Relaxed surfaces of Cd5In9Sb7Ni21 (P-6)

Miller indices refer to the conventional cell with roughly a = 13.9 Å, c = 4.2 Å. A slab's termination, or an adsorbate's site, needn't be the most stable one. Unless it was free, the lattice is the bulk crystal's, which may come from another functional.

A (0001) slab (10 Cd, 18 In, 42 Ni and 14 Sb atoms, net moment 3.5 μB), relaxed in r2SCAN with the first 42 atoms held:
84
Lattice="14.0146 0 0 -7.0073 12.137 0 0 0 20.6802" pbc="T T F"
Sb 11.012 0.575 5.898
In 7.988 1.158 5.941
Sb 2 2.313 5.898
In -1.026 2.891 5.942
Sb 7.007 4.046 5.908
In 4.017 4.64 5.941
Sb -1.995 5.786 5.885
In 9.017 6.338 5.941
Sb 2.994 7.516 5.885
Cd 0 8.091 5.904
Sb 8.01 9.249 5.898
In 5.016 9.803 5.942
Sb -0.999 10.972 5.885
In -3.99 11.58 5.942
Cd 0 0 8.04
Ni 9.515 0.829 8.04
Ni 2.493 0.894 8.04
Cd 5.001 1.733 8.04
Ni 11.994 1.712 8.04
Ni 0.517 2.63 8.04
Ni 7.5 2.616 8.04
Ni 2.967 3.482 8.04
Cd 10.013 3.465 8.04
Ni 5.523 4.334 8.04
Ni -1.489 4.36 8.04
In 0.992 5.224 8.04
Ni 7.999 5.187 8.04
Ni -3.478 6.085 8.04
Ni 3.476 6.082 8.04
Ni -1.018 6.915 8.04
Cd 6.007 6.939 8.04
Ni 1.528 7.797 8.04
Ni 8.539 7.826 8.04
In -2.98 8.666 8.04
Ni 3.976 8.667 8.04
Ni 6.535 9.531 8.04
Ni -0.509 9.561 8.04
Ni -4.988 10.374 8.04
In 1.987 10.384 8.04
Ni -2.487 11.247 8.04
Ni 4.471 11.27 8.04
Ni 0.002 12.106 8.04
Sb 11.018 0.579 10.137
In 7.998 1.16 10.1
Sb 2 2.306 10.137
In -1.019 2.893 10.102
Sb 7.007 4.046 10.12
In 4.013 4.631 10.1
In 9.011 6.346 10.1
Cd 0 8.091 10.133
Sb 8.004 9.252 10.137
In 5.011 9.808 10.102
In -3.993 11.573 10.102
Sb -1.983 5.808 10.163
Sb 2.969 7.516 10.163
Sb -0.986 10.95 10.163
Ni 9.516 0.831 12.129
Ni 2.493 0.894 12.128
Ni 11.994 1.712 12.128
Ni 0.519 2.626 12.129
Ni 7.495 2.633 12.123
Ni 2.969 3.48 12.129
Ni 5.539 4.33 12.123
Ni -1.48 4.357 12.138
Ni 7.987 5.175 12.123
Ni -3.497 6.101 12.14
Ni 3.472 6.058 12.14
Ni 8.537 7.826 12.129
Ni 3.974 8.677 12.138
Ni 6.535 9.531 12.128
Ni -4.992 10.375 12.129
Ni -2.494 11.24 12.138
Ni 4.474 11.273 12.129
Ni 0.025 12.115 12.14
Ni -1.016 6.922 12.201
Ni 1.52 7.796 12.201
Ni -0.505 9.555 12.201
Cd 0 0 12.468
Cd 5.002 1.72 12.462
Cd 10.024 3.472 12.462
Cd 5.996 6.945 12.462
In 0.99 5.221 12.558
In -2.981 8.669 12.558
In 1.991 10.384 12.558

A (0001) slab (10 Cd, 18 In, 42 Ni and 14 Sb atoms, net moment 3.2 μB), relaxed in r2SCAN with the first 42 atoms held:
84
Lattice="14.0146 0 0 -7.0073 12.137 0 0 0 20.6802" pbc="T T F"
In 0.989 5.225 5.628
In -2.977 8.668 5.628
In 1.988 10.381 5.628
Cd 0 0 5.687
Cd 5 1.722 5.693
Cd 10.023 3.469 5.693
Cd 5.999 6.946 5.693
Ni 9.525 0.827 6.032
Ni 2.488 0.908 6.029
Ni 11.984 1.701 6.029
Ni 0.53 2.625 6.032
Ni 7.492 2.638 6.027
Ni 2.961 3.475 6.032
Ni 5.546 4.33 6.027
Ni -1.486 4.367 6.033
Ni 7.984 5.169 6.027
Ni -3.481 6.094 6.031
Ni 3.47 6.075 6.031
Ni -1.027 6.908 5.995
Ni 1.538 7.794 5.995
Ni 8.536 7.835 6.032
Ni 3.969 8.666 6.033
Ni 6.55 9.528 6.029
Ni -0.512 9.572 5.995
Ni -4.999 10.365 6.032
Ni -2.482 11.241 6.033
Ni 4.469 11.283 6.032
Ni 0.011 12.105 6.031
Sb 11.018 0.583 8.04
In 8 1.172 8.04
Sb 2.003 2.303 8.04
In -1.016 2.877 8.04
Sb 7.007 4.046 8.04
In 4.022 4.623 8.04
Sb -2.001 5.779 8.04
In 9 6.342 8.04
Sb 3.003 7.515 8.04
Cd 0 8.091 8.04
Sb 8.001 9.25 8.04
In 5.024 9.819 8.04
Sb -1.002 10.98 8.04
In -4.008 11.578 8.04
Ni 9.537 0.823 10.118
Ni 2.481 0.922 10.116
Ni 11.975 1.688 10.116
Ni 0.537 2.627 10.119
Ni 7.492 2.639 10.112
Ni 2.951 3.466 10.118
Ni 5.547 4.329 10.112
Ni -1.501 4.386 10.113
Ni 7.983 5.169 10.112
Ni -3.451 6.078 10.11
Ni 3.47 6.109 10.11
Ni -1.028 6.905 10.146
Ni 1.541 7.794 10.146
Ni 8.534 7.848 10.118
Ni 3.959 8.644 10.113
Ni 6.565 9.527 10.116
Ni -0.513 9.575 10.146
Ni -5 10.359 10.119
Ni -2.458 11.244 10.113
Ni 4.464 11.288 10.119
Ni -0.018 12.087 10.11
Cd 0 0 10.196
Cd 4.999 1.733 10.187
Cd 10.014 3.463 10.187
In 0.991 5.226 10.176
Cd 6.008 6.941 10.187
In -2.977 8.666 10.176
In 1.986 10.383 10.176
In 7.983 1.159 12.196
In -1.033 2.889 12.196
In 4.019 4.644 12.196
In 9.019 6.334 12.196
In 5.021 9.798 12.196
In -3.988 11.587 12.196
Sb 11.009 0.572 12.283
Sb 1.998 2.317 12.283
Sb 7.007 4.046 12.271
Sb -2.002 5.78 12.301
Sb 3.002 7.513 12.301
Cd 0 8.091 12.268
Sb 8.015 9.248 12.283
Sb -1 10.981 12.301

A (0001) slab with H added as an adsorbate (10 Cd, 1 H, 18 In, 42 Ni and 14 Sb atoms, net moment 4 μB), relaxed in r2SCAN with the first 42 atoms held:
85
Lattice="14.0146 0 0 -7.0073 12.137 0 0 0 20.6802" pbc="T T F"
Sb 11.012 0.575 5.898
In 7.988 1.158 5.941
Sb 2 2.313 5.898
In -1.026 2.891 5.942
Sb 7.007 4.046 5.908
In 4.017 4.64 5.941
Sb -1.995 5.786 5.885
In 9.017 6.338 5.941
Sb 2.994 7.516 5.885
Cd 0 8.091 5.904
Sb 8.01 9.249 5.898
In 5.016 9.803 5.942
Sb -0.999 10.972 5.885
In -3.99 11.58 5.942
Cd 0 0 8.04
Ni 9.515 0.829 8.04
Ni 2.493 0.894 8.04
Cd 5.001 1.733 8.04
Ni 11.994 1.712 8.04
Ni 0.517 2.63 8.04
Ni 7.5 2.616 8.04
Ni 2.967 3.482 8.04
Cd 10.013 3.465 8.04
Ni 5.523 4.334 8.04
Ni -1.489 4.36 8.04
In 0.992 5.224 8.04
Ni 7.999 5.187 8.04
Ni -3.478 6.085 8.04
Ni 3.476 6.082 8.04
Ni -1.018 6.915 8.04
Cd 6.007 6.939 8.04
Ni 1.528 7.797 8.04
Ni 8.539 7.826 8.04
In -2.98 8.666 8.04
Ni 3.976 8.667 8.04
Ni 6.535 9.531 8.04
Ni -0.509 9.561 8.04
Ni -4.988 10.374 8.04
In 1.987 10.384 8.04
Ni -2.487 11.247 8.04
Ni 4.471 11.27 8.04
Ni 0.002 12.106 8.04
Sb 11.023 0.587 10.135
In 7.997 1.155 10.098
Sb 2.005 2.297 10.135
In -1.016 2.898 10.1
Sb 7.007 4.046 10.121
In 4.009 4.634 10.098
In 9.016 6.348 10.098
Cd 0 8.091 10.133
Sb 7.995 9.252 10.135
In 5.005 9.808 10.1
In -3.989 11.568 10.1
Sb -1.983 5.811 10.167
Sb 2.966 7.514 10.167
Sb -0.983 10.949 10.167
Ni 9.524 0.845 12.123
Ni 2.497 0.885 12.128
Ni 12 1.72 12.128
Ni 0.524 2.612 12.124
Ni 7.499 2.628 12.12
Ni 2.977 3.466 12.123
Ni 5.534 4.329 12.12
Ni -1.477 4.37 12.132
Ni 7.989 5.18 12.12
Ni -3.486 6.109 12.135
Ni 3.46 6.063 12.135
Ni 8.521 7.825 12.123
Ni 3.961 8.673 12.132
Ni 6.525 9.532 12.128
Ni -5.007 10.377 12.124
Ni -2.484 11.231 12.132
Ni 4.483 11.285 12.124
Ni 0.027 12.102 12.135
Ni -1.013 6.927 12.255
Ni 1.515 7.796 12.255
Ni -0.502 9.551 12.255
Cd 5.007 1.713 12.45
Cd 10.027 3.48 12.45
Cd 5.987 6.944 12.45
Cd 0 0 12.469
In 0.997 5.193 12.558
In -3.009 8.677 12.558
In 2.011 10.404 12.558
H 0 8.091 12.944

A (0001) slab with H added as an adsorbate (10 Cd, 1 H, 18 In, 42 Ni and 14 Sb atoms, net moment 4.4 μB), relaxed in r2SCAN with the first 42 atoms held:
85
Lattice="14.0146 0 0 -7.0073 12.137 0 0 0 20.6802" pbc="T T F"
Sb 11.012 0.575 5.898
In 7.988 1.158 5.941
Sb 2 2.313 5.898
In -1.026 2.891 5.942
Sb 7.007 4.046 5.908
In 4.017 4.64 5.941
Sb -1.995 5.786 5.885
In 9.017 6.338 5.941
Sb 2.994 7.516 5.885
Cd 0 8.091 5.904
Sb 8.01 9.249 5.898
In 5.016 9.803 5.942
Sb -0.999 10.972 5.885
In -3.99 11.58 5.942
Cd 0 0 8.04
Ni 9.515 0.829 8.04
Ni 2.493 0.894 8.04
Cd 5.001 1.733 8.04
Ni 11.994 1.712 8.04
Ni 0.517 2.63 8.04
Ni 7.5 2.616 8.04
Ni 2.967 3.482 8.04
Cd 10.013 3.465 8.04
Ni 5.523 4.334 8.04
Ni -1.489 4.36 8.04
In 0.992 5.224 8.04
Ni 7.999 5.187 8.04
Ni -3.478 6.085 8.04
Ni 3.476 6.082 8.04
Ni -1.018 6.915 8.04
Cd 6.007 6.939 8.04
Ni 1.528 7.797 8.04
Ni 8.539 7.826 8.04
In -2.98 8.666 8.04
Ni 3.976 8.667 8.04
Ni 6.535 9.531 8.04
Ni -0.509 9.561 8.04
Ni -4.988 10.374 8.04
In 1.987 10.384 8.04
Ni -2.487 11.247 8.04
Ni 4.471 11.27 8.04
Ni 0.002 12.106 8.04
Sb 11.024 0.574 10.135
In 8 1.169 10.098
Sb 2 2.306 10.136
In -1.02 2.902 10.101
Sb 7.013 4.054 10.135
In 4.018 4.63 10.099
In 9.016 6.349 10.093
Cd -0.008 8.089 10.132
In 5.016 9.802 10.101
In -3.997 11.566 10.101
Sb -1.984 5.8 10.178
Sb 2.959 7.517 10.161
Sb 8.001 9.245 10.152
Sb -0.984 10.958 10.161
Ni 9.525 0.826 12.124
Ni 2.498 0.893 12.126
Ni 12.001 1.704 12.126
Ni 0.517 2.625 12.126
Ni 7.495 2.638 12.125
Ni 2.968 3.481 12.127
Ni 5.542 4.332 12.124
Ni -1.481 4.355 12.148
Ni 3.461 6.061 12.136
Ni 3.962 8.676 12.138
Ni 6.534 9.529 12.134
Ni -4.992 10.364 12.13
Ni -2.488 11.251 12.136
Ni 4.48 11.268 12.127
Ni 0.027 12.124 12.136
Ni 8.008 5.199 12.175
Ni -3.515 6.109 12.193
Ni -1.025 6.922 12.202
Ni 1.509 7.8 12.2
Ni 8.546 7.804 12.183
Ni -0.497 9.565 12.198
Cd 5.003 1.724 12.458
Cd 10.03 3.46 12.477
In 0.987 5.222 12.547
Cd 5.979 6.948 12.475
In 1.992 10.387 12.547
Cd -7.001 12.135 12.462
In -2.969 8.686 12.562
H 8.986 6.344 12.948

A (0001) slab with H added as an adsorbate (10 Cd, 1 H, 18 In, 42 Ni and 14 Sb atoms, net moment 3.9 μB), relaxed in r2SCAN with the first 42 atoms held:
85
Lattice="14.0146 0 0 -7.0073 12.137 0 0 0 20.6802" pbc="T T F"
Sb 11.012 0.575 5.898
In 7.988 1.158 5.941
Sb 2 2.313 5.898
In -1.026 2.891 5.942
Sb 7.007 4.046 5.908
In 4.017 4.64 5.941
Sb -1.995 5.786 5.885
In 9.017 6.338 5.941
Sb 2.994 7.516 5.885
Cd 0 8.091 5.904
Sb 8.01 9.249 5.898
In 5.016 9.803 5.942
Sb -0.999 10.972 5.885
In -3.99 11.58 5.942
Cd 0 0 8.04
Ni 9.515 0.829 8.04
Ni 2.493 0.894 8.04
Cd 5.001 1.733 8.04
Ni 11.994 1.712 8.04
Ni 0.517 2.63 8.04
Ni 7.5 2.616 8.04
Ni 2.967 3.482 8.04
Cd 10.013 3.465 8.04
Ni 5.523 4.334 8.04
Ni -1.489 4.36 8.04
In 0.992 5.224 8.04
Ni 7.999 5.187 8.04
Ni -3.478 6.085 8.04
Ni 3.476 6.082 8.04
Ni -1.018 6.915 8.04
Cd 6.007 6.939 8.04
Ni 1.528 7.797 8.04
Ni 8.539 7.826 8.04
In -2.98 8.666 8.04
Ni 3.976 8.667 8.04
Ni 6.535 9.531 8.04
Ni -0.509 9.561 8.04
Ni -4.988 10.374 8.04
In 1.987 10.384 8.04
Ni -2.487 11.247 8.04
Ni 4.471 11.27 8.04
Ni 0.002 12.106 8.04
Sb 11.016 0.58 10.134
In 7.992 1.176 10.104
Sb 2.002 2.307 10.134
In -1.018 2.893 10.1
Sb 7.007 4.046 10.106
In 4.03 4.627 10.104
In 9 6.333 10.104
Cd 0 8.091 10.132
Sb 8.005 9.25 10.134
In 5.011 9.809 10.1
In -3.993 11.572 10.1
Sb -1.986 5.81 10.16
Sb 2.969 7.512 10.16
Sb -0.983 10.952 10.16
Ni 9.515 0.834 12.123
Ni 2.488 0.892 12.123
Ni 11.999 1.709 12.123
Ni 0.523 2.628 12.125
Ni 2.972 3.479 12.123
Ni -1.474 4.359 12.133
Ni -3.499 6.101 12.135
Ni 3.473 6.057 12.135
Ni 8.535 7.824 12.123
Ni 3.969 8.681 12.133
Ni 6.535 9.537 12.123
Ni -4.993 10.37 12.125
Ni -2.495 11.234 12.133
Ni 4.47 11.276 12.125
Ni 0.025 12.117 12.135
Ni 7.497 2.624 12.169
Ni 5.531 4.332 12.169
Ni 7.993 5.181 12.169
Ni -1.018 6.923 12.198
Ni 1.521 7.794 12.198
Ni -0.503 9.557 12.198
Cd 0 0 12.466
Cd 4.994 1.708 12.453
Cd 10.038 3.471 12.453
In 0.989 5.223 12.545
Cd 5.989 6.958 12.453
In -2.979 8.669 12.545
In 1.99 10.382 12.545
H 7.007 4.046 12.963

A (0001) slab with S added as an adsorbate (10 Cd, 18 In, 42 Ni, 1 S and 14 Sb atoms, net moment 3.9 μB), relaxed in r2SCAN with the first 42 atoms held:
85
Lattice="14.0146 0 0 -7.0073 12.137 0 0 0 20.6802" pbc="T T F"
Sb 11.012 0.575 5.898
In 7.988 1.158 5.941
Sb 2 2.313 5.898
In -1.026 2.891 5.942
Sb 7.007 4.046 5.908
In 4.017 4.64 5.941
Sb -1.995 5.786 5.885
In 9.017 6.338 5.941
Sb 2.994 7.516 5.885
Cd 0 8.091 5.904
Sb 8.01 9.249 5.898
In 5.016 9.803 5.942
Sb -0.999 10.972 5.885
In -3.99 11.58 5.942
Cd 0 0 8.04
Ni 9.515 0.829 8.04
Ni 2.493 0.894 8.04
Cd 5.001 1.733 8.04
Ni 11.994 1.712 8.04
Ni 0.517 2.63 8.04
Ni 7.5 2.616 8.04
Ni 2.967 3.482 8.04
Cd 10.013 3.465 8.04
Ni 5.523 4.334 8.04
Ni -1.489 4.36 8.04
In 0.992 5.224 8.04
Ni 7.999 5.187 8.04
Ni -3.478 6.085 8.04
Ni 3.476 6.082 8.04
Ni -1.018 6.915 8.04
Cd 6.007 6.939 8.04
Ni 1.528 7.797 8.04
Ni 8.539 7.826 8.04
In -2.98 8.666 8.04
Ni 3.976 8.667 8.04
Ni 6.535 9.531 8.04
Ni -0.509 9.561 8.04
Ni -4.988 10.374 8.04
In 1.987 10.384 8.04
Ni -2.487 11.247 8.04
Ni 4.471 11.27 8.04
Ni 0.002 12.106 8.04
Sb 11.011 0.578 10.138
In 7.984 1.196 10.1
Sb 2.003 2.312 10.138
In -1.015 2.894 10.099
In 4.051 4.624 10.1
In 8.987 6.317 10.1
Cd 0 8.091 10.131
Sb 8.009 9.246 10.138
In 5.009 9.811 10.099
In -3.994 11.569 10.099
Sb 7.007 4.046 10.162
Sb -1.989 5.814 10.161
Sb 2.967 7.507 10.161
Sb -0.978 10.953 10.161
Ni 9.502 0.809 12.129
Ni 2.482 0.889 12.122
Ni 12.004 1.705 12.122
Ni 0.521 2.624 12.128
Ni 2.957 3.504 12.129
Ni -1.477 4.367 12.131
Ni 3.451 6.044 12.138
Ni -3.499 6.126 12.138
Ni 8.563 7.824 12.129
Ni 3.964 8.674 12.131
Ni 6.536 9.543 12.122
Ni -4.995 10.374 12.128
Ni -2.486 11.232 12.131
Ni 4.474 11.276 12.128
Ni 0.048 12.104 12.138
Ni 7.52 2.561 12.245
Ni 5.465 4.344 12.245
Ni 8.037 5.232 12.245
Ni -1.019 6.927 12.2
Ni 1.518 7.791 12.2
Ni -0.499 9.556 12.2
Cd 0 0 12.467
Cd 4.972 1.684 12.463
Cd 10.071 3.464 12.463
Cd 5.98 6.99 12.463
In 0.974 5.223 12.558
In -2.971 8.682 12.558
In 1.997 10.369 12.558
S 7.007 4.046 13.7

A (0001) slab with S added as an adsorbate (10 Cd, 18 In, 42 Ni, 1 S and 14 Sb atoms, net moment 4 μB), relaxed in r2SCAN with the first 42 atoms held:
85
Lattice="14.0146 0 0 -7.0073 12.137 0 0 0 20.6802" pbc="T T F"
Sb 11.012 0.575 5.898
In 7.988 1.158 5.941
Sb 2 2.313 5.898
In -1.026 2.891 5.942
Sb 7.007 4.046 5.908
In 4.017 4.64 5.941
Sb -1.995 5.786 5.885
In 9.017 6.338 5.941
Sb 2.994 7.516 5.885
Cd 0 8.091 5.904
Sb 8.01 9.249 5.898
In 5.016 9.803 5.942
Sb -0.999 10.972 5.885
In -3.99 11.58 5.942
Cd 0 0 8.04
Ni 9.515 0.829 8.04
Ni 2.493 0.894 8.04
Cd 5.001 1.733 8.04
Ni 11.994 1.712 8.04
Ni 0.517 2.63 8.04
Ni 7.5 2.616 8.04
Ni 2.967 3.482 8.04
Cd 10.013 3.465 8.04
Ni 5.523 4.334 8.04
Ni -1.489 4.36 8.04
In 0.992 5.224 8.04
Ni 7.999 5.187 8.04
Ni -3.478 6.085 8.04
Ni 3.476 6.082 8.04
Ni -1.018 6.915 8.04
Cd 6.007 6.939 8.04
Ni 1.528 7.797 8.04
Ni 8.539 7.826 8.04
In -2.98 8.666 8.04
Ni 3.976 8.667 8.04
Ni 6.535 9.531 8.04
Ni -0.509 9.561 8.04
Ni -4.988 10.374 8.04
In 1.987 10.384 8.04
Ni -2.487 11.247 8.04
Ni 4.471 11.27 8.04
Ni 0.002 12.106 8.04
Sb 11.01 0.577 10.148
In 7.996 1.156 10.12
Sb 1.976 2.298 10.133
In -1.035 2.898 10.098
Sb 7.005 4.046 10.127
In 4.011 4.613 10.096
In 9.013 6.342 10.097
Cd 0.013 8.098 10.128
Sb 8.007 9.252 10.134
In 5.012 9.81 10.099
In -3.982 11.571 10.099
Sb -1.972 5.825 10.157
Sb 2.983 7.495 10.155
Sb -0.983 10.95 10.174
Ni 2.472 0.88 12.125
Ni 12.011 1.704 12.136
Ni 0.494 2.627 12.126
Ni 2.941 3.473 12.121
Ni -1.468 4.378 12.135
Ni 5.531 4.364 12.124
Ni 7.971 5.203 12.125
Ni 3.483 6.04 12.139
Ni -3.484 6.117 12.134
Ni 8.538 7.826 12.126
Ni 3.995 8.649 12.131
Ni 6.538 9.531 12.126
Ni -4.991 10.381 12.127
Ni -2.494 11.221 12.148
Ni 4.482 11.278 12.131
Ni 9.538 0.823 12.227
Ni 7.48 2.668 12.205
Ni -0.998 6.936 12.198
Ni 1.529 7.755 12.194
Ni -0.514 9.55 12.204
Ni 0.017 12.091 12.238
Cd 4.94 1.738 12.457
Cd 10.061 3.526 12.468
Cd 6 6.957 12.472
In 2.02 10.296 12.534
Cd 7.01 12.129 12.481
In 0.993 5.212 12.553
In -2.989 8.662 12.562
S 8.002 1.229 13.672
